Relaxed crystal structures

PdBeAs (F-43m), relaxed in r2SCAN:
{"group": "F-43m", "cell": {"a": 5.557}, "sites": [["As", "4a", 0, 0, 0], ["Pd", "4b", 0.5, 0.5, 0.5], ["Be", "4c", 0.25, 0.25, 0.25]]}

PdAsH (Imma), relaxed in r2SCAN:
{"group": "Imma", "cell": {"a": 3.704, "b": 10.239, "c": 4.143}, "sites": [["Pd", "4a", 0, 0, 0], ["H", "4b", 0, 0, 0.5], ["As", "4e", 0, 0.25, 0.0545]]}

PdAsH (P42/mmc), relaxed in r2SCAN:
{"group": "P4_2/mmc", "cell": {"a": 3.394, "c": 7.331}, "sites": [["Pd", "2c", 0, 0.5, 0], ["As", "2e", 0, 0, 0.25], ["H", "2b", 0.5, 0.5, 0]]}

PdAsH (Imma), relaxed in PBEsol:
{"group": "Imma", "cell": {"a": 3.721, "b": 10.163, "c": 4.036}, "sites": [["Pd", "4a", 0, 0, 0], ["H", "4b", 0, 0, 0.5], ["As", "4e", 0, 0.25, 0.046]]}

PdAs2H (Pmna), relaxed in r2SCAN:
{"group": "Pmna", "cell": {"a": 3.684, "b": 7.752, "c": 4.24}, "sites": [["Pd", "2d", 0, 0.5, 0], ["H", "2c", 0.5, 0.5, 0], ["As", "4h", 0, 0.1716, 0.0568]]}
